Relaxed structures from a DFT study of P substituting for Al at the coincidence interface of Al-terminated θ-CuAl2(001) with two sheets of graphene

They can include metastable forms and reference structures, such as a clean host or a free molecule. Learned potentials proposed many of the starting structures, and made any amorphous part.

A periodic cell (Al60C80Cu30), relaxed in r2SCAN+rVV10 with the first 58 atoms held:
170
Lattice="5.9905 5.9905 0 -11.981 5.9905 0 -0.4196 -0.4196 19.7198" pbc="T T T"
C -1.664 1.918 14.944
C -3.055 2.309 14.935
C 0.729 2.502 14.941
C -0.66 2.914 14.92
C -5.859 3.106 14.927
C -7.25 3.51 14.918
C -1.061 4.307 14.917
C -2.451 4.716 14.936
C -7.655 4.902 14.927
C -9.041 5.315 14.938
C -0.06 5.302 14.94
C -5.254 5.507 14.93
C 3.722 5.499 14.941
C 2.335 5.91 14.925
C -2.864 6.102 14.932
C -4.254 6.506 14.918
C -9.45 6.704 14.92
C -10.842 7.105 14.925
C 1.934 7.302 14.92
C -8.452 7.706 14.935
C 0.545 7.71 14.938
C -4.659 7.897 14.932
C -6.044 8.309 14.936
C -2.257 8.504 14.942
C -8.843 9.097 14.944
C -6.454 9.7 14.917
C -7.846 10.1 14.92
C -5.459 10.701 14.94
C -1.261 0.516 14.996
C 1.737 3.51 14.996
C -3.456 3.708 14.985
C -4.858 4.113 14.963
C 1.332 4.911 14.953
C -6.648 5.902 14.963
C -11.84 6.102 14.953
C -0.46 6.701 14.998
C -1.862 7.109 14.981
C -7.053 7.305 14.985
C -3.652 8.898 14.981
C -4.059 10.301 14.998
Cu -1.098 0.675 17.244
Cu 1.895 3.673 17.244
Cu -3.961 3.789 17.232
Cu -6.971 6.799 17.232
Cu -0.973 6.787 17.231
Cu -3.974 9.788 17.231
Al -3.086 1.701 18.49
Al -6.033 2.825 18.484
Al -0.11 2.755 18.494
Al -7.935 4.728 18.484
Al -1.942 4.727 18.487
Al 3.975 4.66 18.494
Al -10.982 5.792 18.486
Al -4.933 5.828 18.483
Al 1.022 5.769 18.486
Al -9.06 7.675 18.49
Al -3.03 7.73 18.478
Al -6.034 8.819 18.487
Al 1.437 2.109 1.109
Al -1.547 3.216 1.098
Al -5.631 5.134 1.089
Al 0.341 5.121 1.111
Al -8.627 6.226 1.101
Al -2.636 6.23 1.101
Al 3.327 6.205 1.109
Al -4.53 8.125 1.101
Al 1.457 8.124 1.102
Al -7.544 9.212 1.1
Al -1.532 9.225 1.109
Al -5.642 11.103 1.108
Cu -0.609 1.168 2.292
Cu -3.589 4.179 2.284
Cu 2.388 4.162 2.298
Cu -6.582 7.173 2.287
Cu -0.592 7.173 2.293
Cu -3.587 10.168 2.291
Al -2.633 2.14 3.47
Al -5.622 3.21 3.477
Al 0.361 3.202 3.483
Al -7.548 5.142 3.477
Al -1.558 5.141 3.477
Al 4.422 5.131 3.483
Al -10.547 6.203 3.474
Al -4.555 6.208 3.469
Al 1.432 6.2 3.481
Al -8.619 8.132 3.478
Al -2.624 8.135 3.475
Al -5.619 9.201 3.477
Cu -0.598 1.172 4.684
Cu -3.591 4.174 4.677
Cu 2.394 4.172 4.697
Cu -6.59 7.172 4.684
Cu -0.597 7.168 4.693
Cu -3.587 10.161 4.687
Al -4.537 2.127 5.842
Al 1.449 2.123 5.847
Al -1.536 3.227 5.83
Al -5.646 5.119 5.829
Al -8.64 6.219 5.847
Al -2.649 6.22 5.845
Al -4.543 8.111 5.842
Al -5.64 11.104 5.837
Al 0.349 5.124 5.858
Al 3.345 6.223 5.851
Al -7.535 9.217 5.85
Al -1.539 9.212 5.854
Cu -0.594 1.176 7.13
Cu -3.591 4.175 7.12
Cu -6.6 7.172 7.135
Cu -0.601 7.168 7.15
Cu -3.584 10.155 7.138
Cu 2.399 4.181 7.153
Al -2.644 2.13 8.104
Al -5.654 3.25 8.1
Al 0.323 3.246 8.101
Al -7.497 5.089 8.093
Al -1.519 5.085 8.094
Al 4.492 5.091 8.095
Al -10.517 6.222 8.104
Al -4.549 6.217 8.105
Al 1.503 6.284 8.091
Al -8.691 8.077 8.09
Al -2.707 8.055 8.086
Al -5.654 9.235 8.102
C -0.349 1.428 11.615
C -1.741 1.832 11.617
C 0.655 2.432 11.616
C -4.541 2.627 11.618
C -5.935 3.032 11.617
C -2.145 3.227 11.618
C -3.538 3.631 11.618
C 0.25 3.825 11.619
C -1.142 4.229 11.621
C -6.339 4.424 11.623
C 2.646 4.424 11.615
C -7.731 4.828 11.617
C 1.254 4.828 11.616
C -3.942 5.023 11.617
C -5.336 5.427 11.618
C 3.65 5.427 11.617
C -10.531 5.622 11.615
C -1.547 5.622 11.616
C -11.926 6.027 11.617
C -2.94 6.027 11.62
C -8.136 6.222 11.618
C 0.85 6.222 11.615
C -9.528 6.626 11.622
C -0.543 6.626 11.615
C -5.74 6.821 11.617
C 3.245 6.82 11.621
C -7.132 7.225 11.618
C 1.854 7.225 11.621
C -3.344 7.419 11.621
C -4.736 7.823 11.62
C -9.933 8.018 11.621
C -0.947 8.018 11.614
C -2.341 8.422 11.614
C -7.536 8.618 11.617
C -8.931 9.022 11.617
C -5.141 9.216 11.616
C -6.534 9.621 11.621
C -2.745 9.816 11.614
C -4.137 10.22 11.615
C -6.938 11.013 11.619
Cu -1.041 0.731 19.617
Cu 1.95 3.729 19.62
Cu -3.998 3.766 19.606
Cu -6.995 6.763 19.606
Cu -1.005 6.763 19.612
Cu -3.997 9.755 19.611

A periodic cell (Al59C80Cu30P), relaxed in r2SCAN+rVV10 with the first 58 atoms held:
170
Lattice="5.9905 5.9905 0 -11.981 5.9905 0 -0.4196 -0.4196 19.7198" pbc="T T T"
C -1.664 1.918 14.944
C -3.055 2.309 14.935
C 0.729 2.502 14.941
C -0.66 2.914 14.92
C -5.859 3.106 14.927
C -7.25 3.51 14.918
C -1.061 4.307 14.917
C -2.451 4.716 14.936
C -7.655 4.902 14.927
C -9.041 5.315 14.938
C -0.06 5.302 14.94
C -5.254 5.507 14.93
C 3.722 5.499 14.941
C 2.335 5.91 14.925
C -2.864 6.102 14.932
C -4.254 6.506 14.918
C -9.45 6.704 14.92
C -10.842 7.105 14.925
C 1.934 7.302 14.92
C -8.452 7.706 14.935
C 0.545 7.71 14.938
C -4.659 7.897 14.932
C -6.044 8.309 14.936
C -2.257 8.504 14.942
C -8.843 9.097 14.944
C -6.454 9.7 14.917
C -7.846 10.1 14.92
C -5.459 10.701 14.94
C -1.261 0.516 14.996
C 1.737 3.51 14.996
C -3.456 3.708 14.985
C -4.858 4.113 14.963
C 1.332 4.911 14.953
C -6.648 5.902 14.963
C -11.84 6.102 14.953
C -0.46 6.701 14.998
C -1.862 7.109 14.981
C -7.053 7.305 14.985
C -3.652 8.898 14.981
C -4.059 10.301 14.998
Cu -1.098 0.675 17.244
Cu 1.895 3.673 17.244
Cu -3.961 3.789 17.232
Cu -6.971 6.799 17.232
Cu -0.973 6.787 17.231
Cu -3.974 9.788 17.231
Al -3.086 1.701 18.49
Al -6.033 2.825 18.484
Al -0.11 2.755 18.494
Al -7.935 4.728 18.484
Al -1.942 4.727 18.487
Al 3.975 4.66 18.494
Al -10.982 5.792 18.486
Al -4.933 5.828 18.483
Al 1.022 5.769 18.486
Al -9.06 7.675 18.49
Al -3.03 7.73 18.478
Al -6.034 8.819 18.487
Al 1.435 2.107 1.124
Al -1.538 3.209 1.088
Al -5.627 5.132 1.086
Al 0.344 5.112 1.091
Al -8.63 6.229 1.109
Al -2.645 6.236 1.09
Al 3.332 6.206 1.11
Al -4.531 8.13 1.101
Al 1.459 8.124 1.073
Al -7.536 9.209 1.1
Al -1.532 9.227 1.1
Al -5.638 11.101 1.114
Cu -0.606 1.154 2.327
Cu -3.583 4.185 2.271
Cu 2.406 4.161 2.309
Cu -6.576 7.166 2.293
Cu -0.599 7.174 2.263
Cu -3.58 10.17 2.301
Al -2.626 2.149 3.412
Al -1.541 5.126 3.444
Al 1.435 6.207 3.392
Al -5.596 3.197 3.456
Al 0.377 3.181 3.502
Al -7.533 5.13 3.48
Al 4.467 5.092 3.479
Al -10.553 6.194 3.509
Al -4.535 6.188 3.47
Al -8.609 8.121 3.489
Al -2.614 8.127 3.466
Al -5.581 9.168 3.49
Cu -0.649 1.137 4.746
Cu -3.562 4.124 4.675
Cu 2.429 4.206 4.701
Cu -6.552 7.134 4.697
Cu -0.553 7.16 4.651
Cu -3.554 10.148 4.71
Al -5.602 5.088 5.837
Al 0.338 5.11 5.808
Al -2.61 6.188 5.8
Al 1.578 7.975 5.772
Al -7.467 9.172 5.833
Al -1.505 9.201 5.838
Al 1.479 2.109 5.852
Al -1.506 3.237 5.857
Al -8.59 6.197 5.879
Al -4.504 8.099 5.885
Al -5.569 11.087 5.888
P 3.353 6.203 5.956
Cu -3.54 4.072 7.114
Cu 2.416 4.175 7.117
Cu -0.53 7.147 7.075
Cu -0.548 1.21 7.194
Cu -6.524 7.141 7.173
Cu -3.553 10.134 7.196
Al -2.688 1.997 8.143
Al -5.583 3.164 8.066
Al 0.313 3.334 8.08
Al -7.408 5.02 8.096
Al -1.556 5.166 8.116
Al 4.395 5.194 8.122
Al -4.431 6.165 8.081
Al -10.42 6.273 8.105
Al -2.606 8.031 8.075
Al -8.59 8.124 8.105
Al -5.721 9.305 8.099
Al 1.363 6.108 8.232
C -1.218 0.508 11.628
C -0.215 1.511 11.623
C -3.015 2.304 11.612
C -4.409 2.71 11.611
C -0.619 2.903 11.619
C -2.012 3.308 11.611
C -7.209 3.504 11.627
C 1.777 3.503 11.628
C 0.384 3.907 11.624
C -4.814 4.103 11.62
C -6.206 4.506 11.628
C 2.781 4.506 11.628
C -2.417 4.701 11.609
C -3.81 5.106 11.616
C -9.005 5.3 11.612
C -0.02 5.299 11.621
C -10.399 5.705 11.611
C -1.413 5.705 11.613
C -6.609 5.899 11.622
C 2.378 5.898 11.624
C -8.002 6.303 11.614
C 0.984 6.303 11.613
C -4.214 6.498 11.621
C -5.606 6.902 11.619
C 3.38 6.901 11.626
C -10.804 7.098 11.62
C -1.818 7.098 11.622
C -3.21 7.502 11.626
C -8.407 7.697 11.616
C 0.578 7.697 11.613
C -9.8 8.101 11.624
C -0.815 8.102 11.621
C -6.011 8.295 11.614
C -7.403 8.7 11.618
C -3.614 8.894 11.621
C -5.007 9.299 11.613
C -2.611 9.898 11.62
C -7.808 10.092 11.626
C -5.412 10.692 11.618
C -6.804 11.096 11.626
Cu -1.039 0.726 19.632
Cu 1.955 3.728 19.625
Cu -3.993 3.77 19.596
Cu -6.995 6.761 19.61
Cu -1.009 6.761 19.597
Cu -3.996 9.757 19.616

A periodic cell (Al59C80Cu30P), relaxed in r2SCAN+rVV10 with the first 58 atoms held:
170
Lattice="5.9905 5.9905 0 -11.981 5.9905 0 -0.4196 -0.4196 19.7198" pbc="T T T"
C -1.664 1.918 14.944
C -3.055 2.309 14.935
C 0.729 2.502 14.941
C -0.66 2.914 14.92
C -5.859 3.106 14.927
C -7.25 3.51 14.918
C -1.061 4.307 14.917
C -2.451 4.716 14.936
C -7.655 4.902 14.927
C -9.041 5.315 14.938
C -0.06 5.302 14.94
C -5.254 5.507 14.93
C 3.722 5.499 14.941
C 2.335 5.91 14.925
C -2.864 6.102 14.932
C -4.254 6.506 14.918
C -9.45 6.704 14.92
C -10.842 7.105 14.925
C 1.934 7.302 14.92
C -8.452 7.706 14.935
C 0.545 7.71 14.938
C -4.659 7.897 14.932
C -6.044 8.309 14.936
C -2.257 8.504 14.942
C -8.843 9.097 14.944
C -6.454 9.7 14.917
C -7.846 10.1 14.92
C -5.459 10.701 14.94
C -1.261 0.516 14.996
C 1.737 3.51 14.996
C -3.456 3.708 14.985
C -4.858 4.113 14.963
C 1.332 4.911 14.953
C -6.648 5.902 14.963
C -11.84 6.102 14.953
C -0.46 6.701 14.998
C -1.862 7.109 14.981
C -7.053 7.305 14.985
C -3.652 8.898 14.981
C -4.059 10.301 14.998
Cu -1.098 0.675 17.244
Cu 1.895 3.673 17.244
Cu -3.961 3.789 17.232
Cu -6.971 6.799 17.232
Cu -0.973 6.787 17.231
Cu -3.974 9.788 17.231
Al -3.086 1.701 18.49
Al -6.033 2.825 18.484
Al -0.11 2.755 18.494
Al -7.935 4.728 18.484
Al -1.942 4.727 18.487
Al 3.975 4.66 18.494
Al -10.982 5.792 18.486
Al -4.933 5.828 18.483
Al 1.022 5.769 18.486
Al -9.06 7.675 18.49
Al -3.03 7.73 18.478
Al -6.034 8.819 18.487
Al 1.443 2.104 1.101
Al -1.55 3.218 1.097
Al -5.632 5.131 1.09
Al 0.337 5.124 1.106
Al -8.621 6.217 1.11
Al -2.639 6.234 1.097
Al 3.324 6.21 1.099
Al -4.527 8.124 1.099
Al 1.451 8.128 1.106
Al -7.541 9.209 1.095
Al -1.541 9.219 1.112
Al -5.638 11.098 1.107
Cu -0.606 1.165 2.283
Cu -3.59 4.186 2.295
Cu 2.386 4.164 2.283
Cu -6.574 7.17 2.297
Cu -0.601 7.18 2.3
Cu -3.58 10.16 2.303
Al -2.64 2.131 3.46
Al -5.62 3.211 3.484
Al 0.366 3.19 3.461
Al -7.549 5.142 3.487
Al -1.543 5.135 3.454
Al 4.412 5.134 3.46
Al -10.546 6.191 3.474
Al -4.538 6.223 3.473
Al 1.422 6.205 3.472
Al -8.628 8.122 3.464
Al -2.624 8.137 3.508
Al -5.624 9.214 3.456
Cu -0.606 1.164 4.668
Cu -3.579 4.161 4.689
Cu 2.387 4.163 4.669
Cu -6.598 7.18 4.693
Cu -0.601 7.172 4.711
Cu -3.587 10.159 4.716
Al 1.456 2.089 5.812
Al -1.525 3.198 5.829
Al -5.629 5.129 5.807
Al 0.332 5.112 5.826
Al -2.603 6.16 5.84
Al 3.309 6.224 5.814
Al -4.6 8.159 5.844
Al -7.561 9.234 5.831
Al -5.648 11.094 5.831
Al -4.568 2.139 5.867
Al -8.62 6.189 5.875
Al -1.515 9.242 5.866
Cu -0.594 1.145 7.106
Cu 2.365 4.178 7.104
Cu -3.551 4.182 7.156
Cu -6.58 7.207 7.163
Cu -0.687 7.188 7.22
Cu -3.569 10.074 7.225
P -2.882 7.877 7.74
Al -2.682 2.053 8.07
Al 0.436 3.105 8.142
Al -5.614 3.276 8.123
Al -1.381 4.933 8.065
Al -7.457 5.125 8.115
Al 4.324 5.208 8.145
Al -10.507 6.186 8.106
Al -4.581 6.177 8.092
Al 1.416 6.246 8.1
Al -8.713 8.082 8.074
Al -5.834 9.377 8.069
C -1.302 0.614 11.618
C -2.695 1.017 11.616
C 1.093 1.214 11.611
C -0.299 1.617 11.617
C 2.096 2.216 11.615
C -3.099 2.41 11.603
C -4.493 2.815 11.596
C -0.703 3.009 11.613
C -2.096 3.413 11.601
C -7.293 3.608 11.601
C 1.693 3.609 11.619
C -8.685 4.013 11.592
C 0.3 4.013 11.614
C -4.897 4.208 11.599
C 4.089 4.208 11.61
C -6.29 4.612 11.608
C 2.696 4.612 11.616
C -2.5 4.806 11.585
C -3.893 5.21 11.584
C 5.093 5.211 11.611
C -9.089 5.405 11.595
C -0.104 5.405 11.601
C -10.483 5.81 11.597
C -1.497 5.81 11.583
C -6.694 6.004 11.6
C 2.293 6.004 11.613
C -8.087 6.409 11.598
C 0.899 6.409 11.599
C -4.297 6.604 11.575
C -5.691 7.008 11.586
C -1.902 7.204 11.581
C -3.293 7.608 11.577
C -8.492 7.802 11.602
C 0.494 7.802 11.594
C -0.899 8.207 11.591
C -6.095 8.401 11.585
C -7.488 8.806 11.599
C -3.697 9 11.582
C -5.091 9.405 11.583
C -5.496 10.797 11.599
Cu -1.041 0.731 19.615
Cu 1.951 3.728 19.616
Cu -4 3.767 19.61
Cu -6.994 6.761 19.609
Cu -1.005 6.763 19.614
Cu -3.997 9.754 19.616

A periodic cell (Al59C80Cu30P), relaxed in r2SCAN+rVV10 with the first 58 atoms held:
170
Lattice="5.9905 5.9905 0 -11.981 5.9905 0 -0.4196 -0.4196 19.7198" pbc="T T T"
C -1.664 1.918 14.944
C -3.055 2.309 14.935
C 0.729 2.502 14.941
C -0.66 2.914 14.92
C -5.859 3.106 14.927
C -7.25 3.51 14.918
C -1.061 4.307 14.917
C -2.451 4.716 14.936
C -7.655 4.902 14.927
C -9.041 5.315 14.938
C -0.06 5.302 14.94
C -5.254 5.507 14.93
C 3.722 5.499 14.941
C 2.335 5.91 14.925
C -2.864 6.102 14.932
C -4.254 6.506 14.918
C -9.45 6.704 14.92
C -10.842 7.105 14.925
C 1.934 7.302 14.92
C -8.452 7.706 14.935
C 0.545 7.71 14.938
C -4.659 7.897 14.932
C -6.044 8.309 14.936
C -2.257 8.504 14.942
C -8.843 9.097 14.944
C -6.454 9.7 14.917
C -7.846 10.1 14.92
C -5.459 10.701 14.94
C -1.261 0.516 14.996
C 1.737 3.51 14.996
C -3.456 3.708 14.985
C -4.858 4.113 14.963
C 1.332 4.911 14.953
C -6.648 5.902 14.963
C -11.84 6.102 14.953
C -0.46 6.701 14.998
C -1.862 7.109 14.981
C -7.053 7.305 14.985
C -3.652 8.898 14.981
C -4.059 10.301 14.998
Cu -1.098 0.675 17.244
Cu 1.895 3.673 17.244
Cu -3.961 3.789 17.232
Cu -6.971 6.799 17.232
Cu -0.973 6.787 17.231
Cu -3.974 9.788 17.231
Al -3.086 1.701 18.49
Al -6.033 2.825 18.484
Al -0.11 2.755 18.494
Al -7.935 4.728 18.484
Al -1.942 4.727 18.487
Al 3.975 4.66 18.494
Al -10.982 5.792 18.486
Al -4.933 5.828 18.483
Al 1.022 5.769 18.486
Al -9.06 7.675 18.49
Al -3.03 7.73 18.478
Al -6.034 8.819 18.487
Al 1.44 2.104 1.099
Al -1.551 3.221 1.099
Al -5.622 5.14 1.093
Al 0.339 5.122 1.104
Al -8.621 6.223 1.107
Al -2.64 6.231 1.098
Al 3.322 6.21 1.101
Al -4.528 8.12 1.097
Al 1.452 8.133 1.109
Al -7.539 9.207 1.098
Al -1.531 9.227 1.108
Al -5.639 11.101 1.106
Cu -0.61 1.172 2.284
Cu -3.596 4.187 2.297
Cu 2.393 4.159 2.284
Cu -6.573 7.164 2.297
Cu -0.599 7.175 2.298
Cu -3.586 10.161 2.299
Al -2.635 2.155 3.473
Al -5.622 3.212 3.484
Al 0.371 3.198 3.462
Al -7.549 5.141 3.485
Al -1.553 5.126 3.454
Al 4.418 5.142 3.462
Al -10.54 6.213 3.462
Al -4.554 6.206 3.507
Al 1.444 6.208 3.462
Al -8.606 8.125 3.474
Al -2.64 8.12 3.473
Al -5.634 9.205 3.455
Cu -0.594 1.181 4.67
Cu -3.593 4.179 4.709
Cu 2.402 4.175 4.67
Cu -6.581 7.167 4.711
Cu -0.584 7.16 4.69
Cu -3.601 10.176 4.693
Al 1.484 2.115 5.815
Al -1.534 3.24 5.827
Al 0.374 5.103 5.83
Al -2.588 6.181 5.839
Al 3.336 6.251 5.814
Al -4.579 8.173 5.842
Al -7.519 9.224 5.827
Al -1.552 9.206 5.81
Al -5.657 11.134 5.833
Al -4.554 2.157 5.868
Al -5.666 5.095 5.862
Al -8.604 6.206 5.872
Cu -0.601 1.211 7.108
Cu 2.433 4.168 7.106
Cu -3.614 4.26 7.217
Cu -6.501 7.145 7.222
Cu -0.607 7.129 7.157
Cu -3.631 10.15 7.161
P -4.309 6.449 7.747
Al -2.674 2.157 8.098
Al 0.468 3.146 8.139
Al -5.705 3.209 8.118
Al -1.357 4.964 8.064
Al -7.549 5.056 8.12
Al 4.368 5.236 8.141
Al -10.497 6.288 8.076
Al 1.522 6.253 8.071
Al -8.607 8.087 8.1
Al -2.609 8.148 8.085
Al -5.799 9.397 8.068
C -1.251 0.637 11.618
C -2.643 1.04 11.616
C 1.145 1.237 11.612
C -0.247 1.641 11.616
C 2.148 2.24 11.614
C -3.047 2.434 11.602
C -4.441 2.839 11.596
C -0.652 3.033 11.612
C -2.044 3.437 11.6
C -7.241 3.633 11.609
C 1.745 3.632 11.618
C -8.633 4.037 11.601
C 0.352 4.036 11.614
C -4.845 4.232 11.596
C 4.141 4.231 11.61
C -6.237 4.636 11.607
C 2.748 4.635 11.616
C -2.449 4.83 11.585
C -3.842 5.235 11.584
C 5.144 5.235 11.611
C -9.038 5.429 11.598
C -0.052 5.429 11.602
C -10.431 5.834 11.599
C -1.445 5.833 11.586
C -6.641 6.028 11.597
C 2.345 6.028 11.613
C -8.034 6.432 11.597
C 0.951 6.432 11.6
C -4.247 6.627 11.58
C -5.638 7.031 11.585
C -1.849 7.227 11.587
C -3.243 7.63 11.581
C -8.44 7.826 11.6
C 0.546 7.826 11.597
C -0.846 8.231 11.599
C -6.043 8.424 11.585
C -7.436 8.829 11.598
C -3.646 9.024 11.589
C -5.04 9.428 11.587
C -5.444 10.821 11.601
Cu -1.042 0.73 19.615
Cu 1.95 3.73 19.616
Cu -3.997 3.767 19.611
Cu -6.994 6.763 19.61
Cu -1.005 6.764 19.613
Cu -3.995 9.754 19.614

A periodic cell (Al59C80Cu30P), relaxed in r2SCAN+rVV10 with the first 58 atoms held:
170
Lattice="5.9905 5.9905 0 -11.981 5.9905 0 -0.4196 -0.4196 19.7198" pbc="T T T"
C -1.664 1.918 14.944
C -3.055 2.309 14.935
C 0.729 2.502 14.941
C -0.66 2.914 14.92
C -5.859 3.106 14.927
C -7.25 3.51 14.918
C -1.061 4.307 14.917
C -2.451 4.716 14.936
C -7.655 4.902 14.927
C -9.041 5.315 14.938
C -0.06 5.302 14.94
C -5.254 5.507 14.93
C 3.722 5.499 14.941
C 2.335 5.91 14.925
C -2.864 6.102 14.932
C -4.254 6.506 14.918
C -9.45 6.704 14.92
C -10.842 7.105 14.925
C 1.934 7.302 14.92
C -8.452 7.706 14.935
C 0.545 7.71 14.938
C -4.659 7.897 14.932
C -6.044 8.309 14.936
C -2.257 8.504 14.942
C -8.843 9.097 14.944
C -6.454 9.7 14.917
C -7.846 10.1 14.92
C -5.459 10.701 14.94
C -1.261 0.516 14.996
C 1.737 3.51 14.996
C -3.456 3.708 14.985
C -4.858 4.113 14.963
C 1.332 4.911 14.953
C -6.648 5.902 14.963
C -11.84 6.102 14.953
C -0.46 6.701 14.998
C -1.862 7.109 14.981
C -7.053 7.305 14.985
C -3.652 8.898 14.981
C -4.059 10.301 14.998
Cu -1.098 0.675 17.244
Cu 1.895 3.673 17.244
Cu -3.961 3.789 17.232
Cu -6.971 6.799 17.232
Cu -0.973 6.787 17.231
Cu -3.974 9.788 17.231
Al -3.086 1.701 18.49
Al -6.033 2.825 18.484
Al -0.11 2.755 18.494
Al -7.935 4.728 18.484
Al -1.942 4.727 18.487
Al 3.975 4.66 18.494
Al -10.982 5.792 18.486
Al -4.933 5.828 18.483
Al 1.022 5.769 18.486
Al -9.06 7.675 18.49
Al -3.03 7.73 18.478
Al -6.034 8.819 18.487
Al 1.439 2.104 1.1
Al -1.551 3.221 1.099
Al -5.622 5.14 1.093
Al 0.339 5.122 1.104
Al -8.621 6.223 1.106
Al -2.64 6.231 1.098
Al 3.322 6.21 1.102
Al -4.528 8.121 1.097
Al 1.452 8.133 1.109
Al -7.539 9.208 1.098
Al -1.531 9.227 1.108
Al -5.639 11.102 1.106
Cu -0.61 1.173 2.285
Cu -3.596 4.187 2.297
Cu 2.393 4.16 2.285
Cu -6.573 7.165 2.296
Cu -0.599 7.175 2.298
Cu -3.586 10.162 2.298
Al -2.635 2.155 3.474
Al -5.622 3.212 3.483
Al 0.371 3.198 3.464
Al -7.549 5.141 3.483
Al -1.553 5.126 3.454
Al 4.417 5.143 3.464
Al -10.541 6.214 3.462
Al -4.554 6.206 3.506
Al 1.444 6.208 3.463
Al -8.606 8.126 3.474
Al -2.64 8.121 3.473
Al -5.635 9.206 3.454
Cu -0.594 1.182 4.672
Cu -3.594 4.18 4.709
Cu 2.402 4.176 4.672
Cu -6.581 7.168 4.709
Cu -0.585 7.16 4.691
Cu -3.602 10.177 4.691
Al 1.484 2.116 5.817
Al -1.536 3.24 5.829
Al 0.372 5.104 5.833
Al -2.589 6.182 5.838
Al 3.335 6.253 5.816
Al -4.579 8.173 5.84
Al -7.52 9.223 5.828
Al -1.554 9.207 5.811
Al -5.658 11.134 5.834
Al -4.554 2.159 5.87
Al -5.668 5.095 5.859
Al -8.604 6.207 5.869
Cu -0.6 1.209 7.11
Cu 2.43 4.169 7.109
Cu -3.617 4.259 7.216
Cu -6.502 7.145 7.218
Cu -0.608 7.131 7.157
Cu -3.632 10.15 7.158
P -4.312 6.448 7.747
Al -2.672 2.16 8.102
Al -5.712 3.214 8.115
Al 0.459 3.152 8.136
Al -1.364 4.97 8.067
Al -7.555 5.061 8.12
Al 4.372 5.23 8.138
Al -10.492 6.29 8.073
Al 1.523 6.258 8.071
Al -8.604 8.089 8.102
Al -2.612 8.147 8.085
Al -5.795 9.392 8.069
C -1.145 0.723 11.617
C -2.538 1.126 11.613
C 1.25 1.323 11.611
C -0.142 1.726 11.615
C 2.253 2.326 11.612
C -2.942 2.52 11.599
C -4.336 2.925 11.594
C -0.546 3.119 11.611
C -1.939 3.523 11.598
C -7.135 3.719 11.607
C 1.85 3.718 11.617
C -8.528 4.122 11.599
C 0.457 4.122 11.613
C -4.74 4.318 11.593
C 4.246 4.317 11.609
C -6.132 4.722 11.603
C 2.854 4.721 11.615
C -2.344 4.916 11.582
C -3.737 5.321 11.58
C 5.249 5.321 11.611
C -8.932 5.515 11.596
C 0.054 5.515 11.601
C -10.326 5.92 11.599
C -1.339 5.919 11.585
C -6.536 6.114 11.594
C 2.45 6.114 11.612
C -7.929 6.518 11.595
C 1.057 6.518 11.599
C -4.141 6.713 11.577
C -5.533 7.117 11.581
C -1.743 7.313 11.586
C -3.138 7.716 11.579
C -8.334 7.912 11.598
C 0.652 7.912 11.595
C -0.741 8.316 11.598
C -5.938 8.51 11.583
C -7.33 8.915 11.597
C -3.541 9.11 11.588
C -4.934 9.514 11.586
C -5.339 10.907 11.6
Cu -1.042 0.73 19.616
Cu 1.95 3.73 19.617
Cu -3.997 3.767 19.611
Cu -6.994 6.763 19.609
Cu -1.005 6.764 19.613
Cu -3.995 9.755 19.613
